Relaxed structures: P4/mbm V3B2(100) on F-43m AlSb(110)

6 cells of V3B2(100) on 4 of AlSb(110), with [001] along [001]; the film is strained by +2.7% and +2.0% in the plane and −0.7% along its normal. The learned potential PET-MAD placed the film on the substrate, for up to three pairs of terminations. DFT then relaxed up to 6 Å on each side of the interface, with the rest of the substrate held and the rest of the film rigid, and the same atoms of each slab alone.

The interface (44 Al, 48 B, 44 Sb and 72 V atoms), relaxed in r2SCAN+rVV10:
208
Lattice="0 6.1652 0 -17.4378 0 0 0 0 48" pbc="T T F"
Sb -15.262 1.735 7.413
Sb -10.903 1.735 7.413
Sb -6.543 1.735 7.413
Sb -2.184 1.735 7.413
Al -13.085 0.486 8.223
Al -8.726 0.486 8.223
Al -4.366 0.486 8.223
Al -0.007 0.486 8.223
Al -15.256 3.056 9.741
Al -10.896 3.056 9.741
Al -6.537 3.056 9.741
Al -2.177 3.056 9.741
Sb -17.436 4.606 9.88
Sb -13.076 4.606 9.88
Sb -8.717 4.606 9.88
Sb -4.357 4.606 9.88
Al -13.079 0.02 12.039
Al -8.72 0.02 12.039
Al -4.36 0.02 12.039
Al -0.001 0.02 12.039
Sb -15.256 1.57 11.994
Sb -10.897 1.57 11.994
Sb -6.538 1.57 11.994
Sb -2.178 1.57 11.994
Al -15.258 3.083 14.196
Al -10.899 3.083 14.196
Al -6.539 3.083 14.196
Al -2.18 3.083 14.196
Sb -13.078 4.624 14.196
Sb -8.719 4.624 14.196
Sb -4.359 4.624 14.196
Sb 0 4.624 14.196
Al -13.078 0 16.376
Al -8.719 0 16.376
Al -4.359 0 16.376
Al 0 0 16.376
Sb -15.258 1.541 16.376
Sb -10.899 1.541 16.376
Sb -6.539 1.541 16.376
Sb -2.18 1.541 16.376
Al -15.258 3.083 18.556
Al -10.899 3.083 18.556
Al -6.539 3.083 18.556
Al -2.18 3.083 18.556
Sb -13.078 4.624 18.556
Sb -8.719 4.624 18.556
Sb -4.359 4.624 18.556
Sb 0 4.624 18.556
Al -13.078 0 20.735
Al -8.719 0 20.735
Al -4.359 0 20.735
Al 0 0 20.735
Sb -15.258 1.541 20.735
Sb -10.899 1.541 20.735
Sb -6.539 1.541 20.735
Sb -2.18 1.541 20.735
Al -15.258 3.083 22.915
Al -10.899 3.083 22.915
Al -6.539 3.083 22.915
Al -2.18 3.083 22.915
Sb -13.078 4.624 22.915
Sb -8.719 4.624 22.915
Sb -4.359 4.624 22.915
Sb 0 4.624 22.915
Al -4.39 0.045 25.033
Al -0.098 0.102 24.978
Sb -15.24 1.425 24.989
Sb -10.93 1.44 25.024
Al -8.615 0.094 25.053
Sb -2.225 1.64 25.18
Sb -6.502 1.671 25.165
Al -13.103 6.027 25.195
Sb -4.49 4.171 26.922
Al -15.287 3.075 26.992
Al -10.969 3.203 26.959
Sb -17.341 4.74 27.138
Sb -8.874 4.834 27.363
Sb -13.182 4.617 27.56
Sb -2.471 0.786 28.251
Al -2.152 3.704 28.286
Sb -6.588 0.826 28.428
Al -6.646 3.652 28.447
Sb -16.268 2.116 29.416
Sb -10.52 2.121 29.407
Al -4.476 2.164 29.621
Al -4.498 5.224 29.561
Al -16.181 5.265 29.579
Al -10.436 5.252 29.618
V -7.743 5.27 30.349
V -13.432 2.179 30.412
V -7.735 2.162 30.446
V -13.432 5.222 30.357
V -1.806 2.179 30.452
V -1.792 5.264 30.46
B -15.008 0.583 30.711
B -15.051 3.736 30.719
B -9.3 0.603 30.796
B -3.435 0.611 30.78
B -9.309 3.709 30.784
B -3.413 3.711 30.752
V -5.819 3.715 31.233
V -17.392 0.618 31.322
V -11.63 0.617 31.301
V -5.797 0.617 31.29
V -17.41 3.713 31.302
V -11.624 3.701 31.312
B -13.803 0.62 31.963
B -8.016 0.613 31.988
B -2.18 0.626 31.992
B -13.817 3.704 31.963
B -8.026 3.713 31.982
B -2.186 3.714 32
V -15.5 2.16 32.322
V -3.897 2.161 32.332
V -15.524 5.247 32.333
V -3.903 5.237 32.336
V -9.719 2.162 32.383
V -9.723 5.239 32.355
V -12.618 2.16 33.148
V -6.802 2.159 33.132
V -12.618 5.241 33.148
V -6.795 5.246 33.129
V -0.977 2.163 33.157
V -0.981 5.247 33.158
B -16.762 0.62 33.517
B -10.969 0.614 33.518
B -5.148 0.619 33.503
B -16.762 3.704 33.512
B -10.966 3.704 33.524
B -5.149 3.699 33.49
V -14.5 0.621 34.148
V -14.501 3.7 34.148
V -8.695 0.619 34.156
V -2.876 0.621 34.154
V -8.693 3.7 34.157
V -2.878 3.705 34.158
B -12.248 0.618 34.775
B -6.435 0.617 34.763
B -0.617 0.62 34.775
B -12.25 3.702 34.776
B -6.43 3.702 34.761
B -0.614 3.702 34.774
V -16.381 2.161 35.147
V -4.763 2.161 35.141
V -4.76 5.241 35.143
V -10.576 2.161 35.154
V -16.382 5.244 35.151
V -10.578 5.241 35.156
V -13.481 2.16 35.965
V -7.668 2.16 35.965
V -1.856 2.16 35.965
V -13.481 5.243 35.965
V -7.668 5.243 35.965
V -1.856 5.243 35.965
B -15.145 0.619 36.345
B -9.332 0.619 36.345
B -3.52 0.619 36.345
B -15.145 3.702 36.345
B -9.332 3.702 36.345
B -3.52 3.702 36.345
V -17.405 0.618 36.949
V -11.592 0.618 36.949
V -5.78 0.618 36.949
V -17.405 3.701 36.949
V -11.592 3.701 36.949
V -5.78 3.701 36.949
B -13.859 0.62 37.622
B -8.046 0.62 37.622
B -2.234 0.62 37.622
B -13.859 3.703 37.622
B -8.046 3.703 37.622
B -2.234 3.703 37.622
V -15.502 2.16 37.986
V -9.689 2.16 37.986
V -3.877 2.16 37.986
V -15.502 5.243 37.986
V -9.689 5.243 37.986
V -3.877 5.243 37.986
V -12.621 2.162 38.76
V -6.808 2.162 38.76
V -0.995 2.162 38.76
V -12.621 5.244 38.76
V -6.808 5.244 38.76
V -0.995 5.244 38.76
B -16.69 0.619 39.114
B -10.877 0.619 39.114
B -5.064 0.619 39.114
B -16.69 3.702 39.114
B -10.877 3.702 39.114
B -5.064 3.702 39.114
V -14.474 0.614 39.899
V -8.662 0.614 39.899
V -2.849 0.614 39.899
V -14.474 3.696 39.899
V -8.662 3.696 39.899
V -2.849 3.696 39.899
B -12.147 0.619 40.276
B -6.335 0.619 40.276
B -0.522 0.619 40.276
B -12.147 3.701 40.276
B -6.335 3.701 40.276
B -0.522 3.701 40.276
V -16.519 2.159 40.632
V -10.707 2.159 40.632
V -4.894 2.159 40.632
V -16.519 5.241 40.632
V -10.707 5.241 40.632
V -4.894 5.241 40.632

The strained slab of P4/mbm V3B2(100) alone (48 B and 72 V atoms), relaxed in r2SCAN+rVV10:
120
Lattice="0 6.1652 0 -17.4378 0 0 0 0 24" pbc="T T F"
V -13.583 2.134 6.92
V -7.771 2.134 6.92
V -1.958 2.134 6.92
V -13.583 5.217 6.92
V -7.771 5.217 6.92
V -1.958 5.217 6.92
B -15.035 0.593 7.276
B -9.222 0.593 7.276
B -3.41 0.593 7.276
B -15.035 3.676 7.276
B -9.222 3.676 7.276
B -3.41 3.676 7.276
V -17.395 0.593 7.665
V -11.582 0.593 7.665
V -5.769 0.593 7.665
V -17.395 3.676 7.665
V -11.582 3.676 7.665
V -5.769 3.676 7.665
B -13.776 0.593 8.463
B -7.964 0.593 8.463
B -2.151 0.593 8.463
B -13.776 3.676 8.463
B -7.964 3.676 8.463
B -2.151 3.676 8.463
V -15.553 2.134 8.783
V -9.74 2.134 8.783
V -3.928 2.134 8.783
V -15.553 5.217 8.783
V -9.741 5.217 8.783
V -3.928 5.217 8.783
V -12.606 2.134 9.581
V -6.794 2.134 9.581
V -0.981 2.134 9.581
V -12.606 5.217 9.581
V -6.794 5.217 9.581
V -0.981 5.217 9.581
B -16.791 0.593 9.94
B -10.978 0.593 9.94
B -5.165 0.593 9.94
B -16.791 3.676 9.94
B -10.978 3.676 9.94
B -5.165 3.676 9.94
V -14.518 0.593 10.597
V -8.705 0.593 10.597
V -2.892 0.593 10.597
V -14.518 3.676 10.597
V -8.705 3.676 10.597
V -2.892 3.676 10.597
B -12.254 0.593 11.209
B -6.441 0.593 11.209
B -0.628 0.593 11.209
B -12.254 3.676 11.209
B -6.441 3.676 11.209
B -0.628 3.676 11.209
V -16.394 2.134 11.592
V -10.581 2.134 11.592
V -4.769 2.134 11.592
V -16.394 5.217 11.592
V -10.581 5.217 11.592
V -4.769 5.217 11.592
V -13.492 2.134 12.405
V -7.679 2.134 12.405
V -1.867 2.134 12.405
V -13.492 5.217 12.405
V -7.679 5.217 12.405
V -1.867 5.217 12.405
B -15.156 0.594 12.785
B -9.343 0.594 12.785
B -3.531 0.594 12.785
B -15.156 3.676 12.785
B -9.343 3.676 12.785
B -3.531 3.676 12.785
V -17.416 0.593 13.389
V -11.603 0.593 13.389
V -5.791 0.593 13.389
V -17.416 3.675 13.389
V -11.603 3.675 13.389
V -5.791 3.675 13.389
B -13.87 0.594 14.062
B -8.057 0.594 14.062
B -2.245 0.594 14.062
B -13.87 3.677 14.062
B -8.057 3.677 14.062
B -2.245 3.677 14.062
V -15.513 2.135 14.427
V -9.7 2.135 14.427
V -3.888 2.135 14.427
V -15.513 5.217 14.427
V -9.7 5.217 14.427
V -3.888 5.217 14.427
V -12.632 2.136 15.201
V -6.819 2.136 15.201
V -1.006 2.136 15.201
V -12.632 5.218 15.201
V -6.819 5.218 15.201
V -1.006 5.218 15.201
B -16.701 0.593 15.555
B -10.888 0.593 15.555
B -5.076 0.593 15.555
B -16.701 3.676 15.555
B -10.888 3.676 15.555
B -5.076 3.676 15.555
V -14.485 0.588 16.339
V -8.673 0.588 16.339
V -2.86 0.588 16.339
V -14.485 3.67 16.339
V -8.673 3.67 16.339
V -2.86 3.67 16.339
B -12.158 0.593 16.717
B -6.346 0.593 16.717
B -0.533 0.593 16.717
B -12.158 3.675 16.717
B -6.346 3.675 16.717
B -0.533 3.675 16.717
V -16.53 2.133 17.072
V -10.718 2.133 17.072
V -4.905 2.133 17.072
V -16.53 5.215 17.072
V -10.718 5.215 17.072
V -4.905 5.215 17.072

The interface (44 Al, 48 B, 44 Sb and 72 V atoms), relaxed in r2SCAN+rVV10:
208
Lattice="0 6.1652 0 -17.4378 0 0 0 0 48" pbc="T T F"
Sb -15.262 1.735 7.087
Sb -10.903 1.735 7.087
Sb -6.543 1.735 7.087
Sb -2.184 1.735 7.087
Al -13.085 0.486 7.897
Al -8.726 0.486 7.897
Al -4.366 0.486 7.897
Al -0.007 0.486 7.897
Al -15.256 3.056 9.415
Al -10.896 3.056 9.415
Al -6.537 3.056 9.415
Al -2.177 3.056 9.415
Sb -17.436 4.606 9.553
Sb -13.076 4.606 9.553
Sb -8.717 4.606 9.553
Sb -4.357 4.606 9.553
Al -13.079 0.02 11.713
Al -8.72 0.02 11.713
Al -4.36 0.02 11.713
Al -0.001 0.02 11.713
Sb -15.256 1.57 11.668
Sb -10.897 1.57 11.668
Sb -6.538 1.57 11.668
Sb -2.178 1.57 11.668
Al -15.258 3.083 13.87
Al -10.899 3.083 13.87
Al -6.539 3.083 13.87
Al -2.18 3.083 13.87
Sb -13.078 4.624 13.87
Sb -8.719 4.624 13.87
Sb -4.359 4.624 13.87
Sb 0 4.624 13.87
Al -13.078 0 16.05
Al -8.719 0 16.05
Al -4.359 0 16.05
Al 0 0 16.05
Sb -15.258 1.541 16.05
Sb -10.899 1.541 16.05
Sb -6.539 1.541 16.05
Sb -2.18 1.541 16.05
Al -15.258 3.083 18.23
Al -10.899 3.083 18.23
Al -6.539 3.083 18.23
Al -2.18 3.083 18.23
Sb -13.078 4.624 18.23
Sb -8.719 4.624 18.23
Sb -4.359 4.624 18.23
Sb 0 4.624 18.23
Al -13.078 0 20.409
Al -8.719 0 20.409
Al -4.359 0 20.409
Al 0 0 20.409
Sb -15.258 1.541 20.409
Sb -10.899 1.541 20.409
Sb -6.539 1.541 20.409
Sb -2.18 1.541 20.409
Al -15.258 3.083 22.589
Al -10.899 3.083 22.589
Al -6.539 3.083 22.589
Al -2.18 3.083 22.589
Sb -13.078 4.624 22.589
Sb -8.719 4.624 22.589
Sb -4.359 4.624 22.589
Sb 0 4.624 22.589
Al -13.044 0.108 24.641
Al -17.417 0.058 24.702
Sb -10.805 1.506 24.739
Sb -6.564 1.504 24.742
Sb -2.181 1.56 24.734
Al -4.355 0.006 24.818
Sb -15.256 1.545 24.752
Al -8.716 6.071 24.87
Sb -13.033 4.457 26.497
Al -6.49 3.167 26.81
Al -1.996 3.245 26.781
Al -15.213 3.064 26.929
Sb -17.246 4.726 26.868
Al -10.886 2.962 26.952
Sb -4.278 4.648 27.057
Sb -8.721 4.619 27.248
Sb -1.758 1.522 28.725
Sb -6.63 1.527 28.821
Sb -12.104 1.652 28.992
Al -12.415 4.933 28.968
Sb -15.714 1.795 29.371
Al -17.405 5.652 29.358
Al -5.146 5.547 29.455
Al -9.96 4.624 29.782
V -13.846 0.155 30.546
V -13.748 3.181 30.545
V -7.848 3.227 30.516
V -7.916 6.084 30.451
V -2.363 3.378 30.564
V -2.367 6.079 30.581
B -10.04 0.066 31.236
B -10.031 3.018 31.219
B -16.01 3.176 31.2
B -16.031 6.08 31.187
B -4.356 3.135 31.335
B -4.354 6.145 31.333
V -0.321 1.609 31.516
V -6.048 1.56 31.613
V -11.864 4.641 31.589
V -11.866 1.564 31.672
V -6.065 4.618 31.692
V -0.32 4.666 31.662
V -14.758 1.56 32.325
V -14.769 4.64 32.319
V -8.895 4.631 32.341
V -8.901 1.547 32.353
V -3.174 1.578 32.375
V -3.153 4.642 32.439
B -13.112 0.018 32.699
B -7.281 0.022 32.706
B -1.512 0.053 32.705
B -13.108 3.113 32.71
B -7.282 3.081 32.729
B -1.516 3.105 32.702
V -16.704 0.045 33.315
V -10.854 0.006 33.314
V -16.707 3.089 33.313
V -10.846 3.095 33.315
V -5.067 0.026 33.382
V -5.069 3.081 33.395
B -14.411 0.025 33.973
B -8.588 0.012 33.983
B -2.782 0.04 34.014
B -14.409 3.107 33.976
B -8.589 3.095 33.987
B -2.783 3.093 34.016
V -12.752 1.56 34.371
V -6.931 1.555 34.397
V -1.118 1.571 34.367
V -12.742 4.646 34.369
V -6.923 4.641 34.399
V -1.12 4.652 34.388
V -15.646 1.562 35.148
V -9.825 1.559 35.155
V -4.015 1.561 35.179
V -15.643 4.645 35.15
V -9.827 4.641 35.154
V -4.016 4.645 35.183
B -17.309 0.024 35.535
B -11.495 0.021 35.531
B -17.308 3.108 35.536
B -11.494 3.102 35.531
B -5.687 0.02 35.56
B -5.69 3.102 35.564
V -13.754 0.019 36.181
V -7.941 0.019 36.181
V -2.128 0.019 36.181
V -13.754 3.102 36.181
V -7.941 3.102 36.181
V -2.128 3.102 36.181
B -16.012 0.021 36.79
B -10.2 0.021 36.79
B -4.387 0.021 36.79
B -16.012 3.104 36.79
B -10.2 3.104 36.79
B -4.387 3.104 36.79
V -11.892 1.562 37.182
V -6.079 1.562 37.182
V -0.266 1.562 37.182
V -11.892 4.645 37.182
V -6.079 4.645 37.182
V -0.266 4.645 37.182
V -14.765 1.562 37.967
V -8.952 1.562 37.967
V -3.139 1.562 37.967
V -14.765 4.644 37.967
V -8.952 4.644 37.967
V -3.139 4.644 37.967
B -13.112 0.021 38.42
B -7.299 0.021 38.42
B -1.486 0.021 38.42
B -13.112 3.103 38.42
B -7.299 3.103 38.42
B -1.486 3.103 38.42
V -16.663 0.019 38.941
V -10.85 0.019 38.941
V -5.037 0.019 38.941
V -16.663 3.102 38.941
V -10.85 3.102 38.941
V -5.037 3.102 38.941
B -14.454 0.019 39.641
B -8.642 0.019 39.641
B -2.829 0.019 39.641
B -14.454 3.101 39.641
B -8.642 3.101 39.641
B -2.829 3.101 39.641
V -12.757 1.562 40.047
V -6.944 1.562 40.047
V -1.131 1.562 40.047
V -12.757 4.645 40.047
V -6.944 4.645 40.047
V -1.131 4.645 40.047
V -15.788 1.561 40.723
V -9.975 1.561 40.723
V -4.162 1.561 40.723
V -15.788 4.643 40.723
V -9.975 4.643 40.723
V -4.162 4.643 40.723
B -17.262 0.019 40.943
B -11.45 0.019 40.943
B -5.637 0.019 40.943
B -17.262 3.102 40.943
B -11.45 3.102 40.943
B -5.637 3.102 40.943

The strained slab of P4/mbm V3B2(100) alone (48 B and 72 V atoms), relaxed in r2SCAN+rVV10:
120
Lattice="0 6.1652 0 -17.4378 0 0 0 0 24" pbc="T T F"
V -13.88 0.03 6.837
V -8.067 0.03 6.837
V -2.255 0.03 6.837
V -13.88 3.113 6.837
V -8.067 3.113 6.837
V -2.255 3.113 6.837
B -15.998 0.031 7.499
B -10.185 0.031 7.499
B -4.372 0.031 7.499
B -15.998 3.114 7.499
B -10.185 3.114 7.499
B -4.372 3.114 7.499
V -11.849 1.573 7.797
V -6.037 1.573 7.797
V -0.224 1.573 7.797
V -11.849 4.655 7.797
V -6.037 4.655 7.797
V -0.224 4.655 7.797
V -14.746 1.572 8.532
V -8.934 1.572 8.532
V -3.121 1.572 8.532
V -14.746 4.655 8.532
V -8.934 4.655 8.532
V -3.121 4.655 8.532
B -13.103 0.031 8.925
B -7.29 0.031 8.925
B -1.478 0.031 8.925
B -13.103 3.114 8.925
B -7.29 3.114 8.925
B -1.478 3.114 8.925
V -16.698 0.031 9.57
V -10.885 0.031 9.57
V -5.073 0.031 9.57
V -16.698 3.114 9.57
V -10.885 3.114 9.57
V -5.073 3.114 9.57
B -14.406 0.031 10.209
B -8.594 0.031 10.209
B -2.781 0.031 10.209
B -14.406 3.114 10.209
B -8.594 3.114 10.209
B -2.781 3.114 10.209
V -12.748 1.572 10.594
V -6.936 1.572 10.594
V -1.123 1.572 10.594
V -12.748 4.655 10.594
V -6.936 4.655 10.594
V -1.123 4.655 10.594
V -15.64 1.573 11.373
V -9.827 1.573 11.373
V -4.015 1.573 11.373
V -15.64 4.655 11.373
V -9.827 4.655 11.373
V -4.015 4.655 11.373
B -17.312 0.031 11.763
B -11.5 0.031 11.763
B -5.687 0.031 11.763
B -17.312 3.114 11.763
B -11.5 3.114 11.763
B -5.687 3.114 11.763
V -13.754 0.03 12.399
V -7.942 0.03 12.399
V -2.129 0.03 12.399
V -13.754 3.113 12.399
V -7.942 3.113 12.399
V -2.129 3.113 12.399
B -16.013 0.033 13.007
B -10.201 0.033 13.007
B -4.388 0.033 13.007
B -16.013 3.115 13.007
B -10.201 3.115 13.007
B -4.388 3.115 13.007
V -11.892 1.573 13.4
V -6.08 1.573 13.4
V -0.267 1.573 13.4
V -11.892 4.656 13.4
V -6.08 4.656 13.4
V -0.267 4.656 13.4
V -14.765 1.573 14.184
V -8.953 1.573 14.184
V -3.14 1.573 14.184
V -14.765 4.656 14.184
V -8.953 4.656 14.184
V -3.14 4.656 14.184
B -13.112 0.032 14.637
B -7.3 0.032 14.637
B -1.487 0.032 14.637
B -13.112 3.115 14.637
B -7.3 3.115 14.637
B -1.487 3.115 14.637
V -16.663 0.03 15.159
V -10.851 0.03 15.159
V -5.038 0.03 15.159
V -16.663 3.113 15.159
V -10.851 3.113 15.159
V -5.038 3.113 15.159
B -14.455 0.03 15.859
B -8.643 0.03 15.859
B -2.83 0.03 15.859
B -14.455 3.112 15.859
B -8.643 3.112 15.859
B -2.83 3.112 15.859
V -12.757 1.573 16.265
V -6.945 1.573 16.265
V -1.132 1.573 16.265
V -12.757 4.656 16.265
V -6.945 4.656 16.265
V -1.132 4.656 16.265
V -15.789 1.572 16.941
V -9.976 1.572 16.941
V -4.163 1.572 16.941
V -15.789 4.654 16.941
V -9.976 4.654 16.941
V -4.163 4.654 16.941
B -17.263 0.031 17.16
B -11.451 0.031 17.16
B -5.638 0.031 17.16
B -17.263 3.113 17.16
B -11.451 3.113 17.16
B -5.638 3.113 17.16

The interface (44 Al, 48 B, 44 Sb and 72 V atoms), relaxed in r2SCAN+rVV10:
208
Lattice="0 6.1652 0 -17.4378 0 0 0 0 48" pbc="T T F"
Sb -15.262 1.735 6.991
Sb -10.903 1.735 6.991
Sb -6.543 1.735 6.991
Sb -2.184 1.735 6.991
Al -13.085 0.486 7.801
Al -8.726 0.486 7.801
Al -4.366 0.486 7.801
Al -0.007 0.486 7.801
Al -15.256 3.056 9.318
Al -10.896 3.056 9.318
Al -6.537 3.056 9.318
Al -2.177 3.056 9.318
Sb -17.436 4.606 9.457
Sb -13.076 4.606 9.457
Sb -8.717 4.606 9.457
Sb -4.357 4.606 9.457
Al -13.079 0.02 11.617
Al -8.72 0.02 11.617
Al -4.36 0.02 11.617
Al -0.001 0.02 11.617
Sb -15.256 1.57 11.571
Sb -10.897 1.57 11.571
Sb -6.538 1.57 11.571
Sb -2.178 1.57 11.571
Al -15.258 3.083 13.774
Al -10.899 3.083 13.774
Al -6.539 3.083 13.774
Al -2.18 3.083 13.774
Sb -13.078 4.624 13.774
Sb -8.719 4.624 13.774
Sb -4.359 4.624 13.774
Sb 0 4.624 13.774
Al -13.078 0 15.953
Al -8.719 0 15.953
Al -4.359 0 15.953
Al 0 0 15.953
Sb -15.258 1.541 15.953
Sb -10.899 1.541 15.953
Sb -6.539 1.541 15.953
Sb -2.18 1.541 15.953
Al -15.258 3.083 18.133
Al -10.899 3.083 18.133
Al -6.539 3.083 18.133
Al -2.18 3.083 18.133
Sb -13.078 4.624 18.133
Sb -8.719 4.624 18.133
Sb -4.359 4.624 18.133
Sb 0 4.624 18.133
Al -13.078 0 20.313
Al -8.719 0 20.313
Al -4.359 0 20.313
Al 0 0 20.313
Sb -15.258 1.541 20.313
Sb -10.899 1.541 20.313
Sb -6.539 1.541 20.313
Sb -2.18 1.541 20.313
Al -15.258 3.083 22.492
Al -10.899 3.083 22.492
Al -6.539 3.083 22.492
Al -2.18 3.083 22.492
Sb -13.078 4.624 22.492
Sb -8.719 4.624 22.492
Sb -4.359 4.624 22.492
Sb 0 4.624 22.492
Al -17.395 0.096 24.615
Sb -6.525 1.464 24.598
Sb -2.195 1.522 24.609
Al -8.731 6.156 24.642
Sb -10.948 1.468 24.67
Al -13.122 6.106 24.697
Al -4.371 6.122 24.688
Sb -15.218 1.63 24.765
Sb -8.715 4.297 26.548
Al -2.18 3.282 26.577
Al -6.406 2.928 26.783
Sb -0.021 4.808 26.821
Al -10.967 2.917 26.906
Sb -4.404 4.673 26.924
Al -15.356 3.183 27.009
Sb -13.025 4.658 26.962
Sb -2.573 1.849 28.731
Sb -6.349 1.001 28.841
Al -8.323 5.24 28.898
Al -0.548 0.016 29.044
Al -12.507 0.134 29.069
Sb -16.015 2.028 29.462
Sb -10.348 2.004 29.452
Al -4.506 5.009 29.727
B -12.634 1.934 30.546
B -0.945 2.042 30.52
B -6.772 4.936 30.569
B -6.852 2.018 30.713
B -12.672 5.024 30.69
B -1.013 5.024 30.707
V -2.563 0.374 30.921
V -8.418 0.533 30.903
V -14.217 3.525 30.943
V -8.419 3.538 30.92
V -2.6 3.514 30.905
V -14.23 0.432 30.971
V -17.095 0.417 31.643
V -11.308 0.394 31.643
V -5.509 0.465 31.629
V -17.1 3.528 31.641
V -11.32 3.52 31.624
V -5.504 3.518 31.672
B -3.827 1.98 32.044
B -9.632 5.057 32.036
B -3.838 5.068 32.033
B -15.44 1.976 32.14
B -9.645 1.981 32.114
B -15.449 5.043 32.061
V -13.226 1.982 32.647
V -1.586 1.967 32.626
V -7.428 1.976 32.707
V -13.236 5.049 32.714
V -7.413 5.069 32.658
V -1.608 5.058 32.72
B -16.784 1.976 33.264
B -10.976 1.972 33.254
B -5.142 1.971 33.264
B -16.778 5.056 33.261
B -10.959 5.054 33.251
B -5.151 5.067 33.251
V -15.119 0.425 33.707
V -9.303 0.434 33.698
V -3.487 0.436 33.681
V -15.123 3.515 33.715
V -9.304 3.525 33.7
V -3.484 3.517 33.689
V -12.185 0.432 34.469
V -6.374 0.436 34.467
V -0.558 0.432 34.466
V -12.18 3.514 34.466
V -6.367 3.523 34.472
V -0.558 3.515 34.468
B -13.861 1.973 34.865
B -8.056 1.977 34.88
B -2.233 1.973 34.851
B -13.867 5.058 34.88
B -8.047 5.061 34.862
B -2.248 5.056 34.879
V -16.137 1.973 35.489
V -10.326 1.974 35.484
V -4.507 1.976 35.48
V -16.14 5.057 35.485
V -10.324 5.057 35.479
V -4.513 5.058 35.48
B -12.572 1.976 36.116
B -6.76 1.976 36.116
B -0.947 1.976 36.116
B -12.572 5.058 36.116
B -6.76 5.058 36.116
B -0.947 5.058 36.116
V -14.248 0.434 36.495
V -8.435 0.434 36.495
V -2.623 0.434 36.495
V -14.248 3.516 36.495
V -8.435 3.516 36.495
V -2.623 3.516 36.495
V -17.15 0.434 37.29
V -11.337 0.434 37.29
V -5.525 0.434 37.29
V -17.15 3.516 37.29
V -11.337 3.516 37.29
V -5.525 3.516 37.29
B -15.492 1.975 37.68
B -9.679 1.975 37.68
B -3.867 1.975 37.68
B -15.492 5.057 37.68
B -9.679 5.057 37.68
B -3.867 5.057 37.68
V -13.212 1.973 38.302
V -7.399 1.973 38.302
V -1.587 1.973 38.302
V -13.212 5.055 38.302
V -7.399 5.055 38.302
V -1.587 5.055 38.302
B -16.812 1.974 38.978
B -10.999 1.974 38.978
B -5.186 1.974 38.978
B -16.812 5.056 38.978
B -10.999 5.056 38.978
B -5.186 5.056 38.978
V -15.16 0.432 39.345
V -9.348 0.432 39.345
V -3.535 0.432 39.345
V -15.16 3.514 39.345
V -9.348 3.514 39.345
V -3.535 3.514 39.345
V -12.248 0.431 40.067
V -6.435 0.431 40.067
V -0.622 0.431 40.067
V -12.248 3.513 40.067
V -6.435 3.513 40.067
V -0.622 3.513 40.067
B -13.875 1.973 40.372
B -8.062 1.973 40.372
B -2.25 1.973 40.372
B -13.875 5.056 40.372
B -8.062 5.056 40.372
B -2.25 5.056 40.372
V -15.927 1.97 41.041
V -10.115 1.97 41.041
V -4.302 1.97 41.041
V -15.927 5.053 41.041
V -10.115 5.053 41.041
V -4.302 5.053 41.041

The strained slab of P4/mbm V3B2(100) alone (48 B and 72 V atoms), relaxed in r2SCAN+rVV10:
120
Lattice="0 6.1652 0 -17.4378 0 0 0 0 24" pbc="T T F"
B -12.617 1.956 6.808
B -6.805 1.956 6.808
B -0.992 1.956 6.808
B -12.617 5.039 6.808
B -6.805 5.039 6.808
B -0.992 5.039 6.808
V -14.106 0.415 7.069
V -8.293 0.415 7.069
V -2.481 0.415 7.069
V -14.106 3.497 7.069
V -8.293 3.497 7.069
V -2.481 3.497 7.069
V -17.15 0.415 7.732
V -11.337 0.415 7.732
V -5.525 0.415 7.732
V -17.15 3.497 7.732
V -11.337 3.497 7.732
V -5.525 3.497 7.732
B -15.452 1.956 8.136
B -9.639 1.956 8.136
B -3.827 1.956 8.136
B -15.452 5.039 8.136
B -9.639 5.039 8.136
B -3.827 5.039 8.136
V -13.248 1.956 8.831
V -7.435 1.956 8.831
V -1.623 1.956 8.831
V -13.248 5.039 8.831
V -7.435 5.039 8.831
V -1.623 5.039 8.831
B -16.782 1.956 9.354
B -10.969 1.956 9.354
B -5.156 1.956 9.354
B -16.782 5.039 9.354
B -10.969 5.039 9.354
B -5.156 5.039 9.354
V -15.135 0.415 9.812
V -9.322 0.415 9.812
V -3.509 0.415 9.812
V -15.135 3.497 9.812
V -9.322 3.497 9.812
V -3.509 3.497 9.812
V -12.187 0.415 10.587
V -6.375 0.415 10.587
V -0.562 0.415 10.587
V -12.187 3.497 10.587
V -6.375 3.497 10.587
V -0.562 3.497 10.587
B -13.885 1.956 10.998
B -8.072 1.956 10.998
B -2.26 1.956 10.998
B -13.885 5.039 10.998
B -8.072 5.039 10.998
B -2.26 5.039 10.998
V -16.152 1.956 11.602
V -10.339 1.956 11.602
V -4.527 1.956 11.602
V -16.152 5.039 11.602
V -10.339 5.039 11.602
V -4.527 5.039 11.602
B -12.584 1.957 12.236
B -6.771 1.957 12.236
B -0.959 1.957 12.236
B -12.584 5.039 12.236
B -6.771 5.039 12.236
B -0.959 5.039 12.236
V -14.259 0.415 12.615
V -8.447 0.415 12.615
V -2.634 0.415 12.615
V -14.259 3.497 12.615
V -8.447 3.497 12.615
V -2.634 3.497 12.615
V -17.161 0.415 13.41
V -11.349 0.415 13.41
V -5.536 0.415 13.41
V -17.161 3.497 13.41
V -11.349 3.497 13.41
V -5.536 3.497 13.41
B -15.503 1.956 13.8
B -9.691 1.956 13.8
B -3.878 1.956 13.8
B -15.503 5.038 13.8
B -9.691 5.038 13.8
B -3.878 5.038 13.8
V -13.224 1.954 14.422
V -7.411 1.954 14.422
V -1.598 1.954 14.422
V -13.224 5.036 14.422
V -7.411 5.036 14.422
V -1.598 5.036 14.422
B -16.823 1.955 15.097
B -11.011 1.955 15.097
B -5.198 1.955 15.097
B -16.823 5.037 15.097
B -11.011 5.037 15.097
B -5.198 5.037 15.097
V -15.172 0.413 15.465
V -9.359 0.413 15.465
V -3.547 0.413 15.465
V -15.172 3.495 15.465
V -9.359 3.495 15.465
V -3.547 3.495 15.465
V -12.259 0.412 16.187
V -6.447 0.412 16.187
V -0.634 0.412 16.187
V -12.259 3.494 16.187
V -6.447 3.494 16.187
V -0.634 3.494 16.187
B -13.886 1.954 16.492
B -8.074 1.954 16.492
B -2.261 1.954 16.492
B -13.886 5.037 16.492
B -8.074 5.037 16.492
B -2.261 5.037 16.492
V -15.939 1.951 17.161
V -10.126 1.951 17.161
V -4.314 1.951 17.161
V -15.939 5.034 17.161
V -10.126 5.034 17.161
V -4.314 5.034 17.161
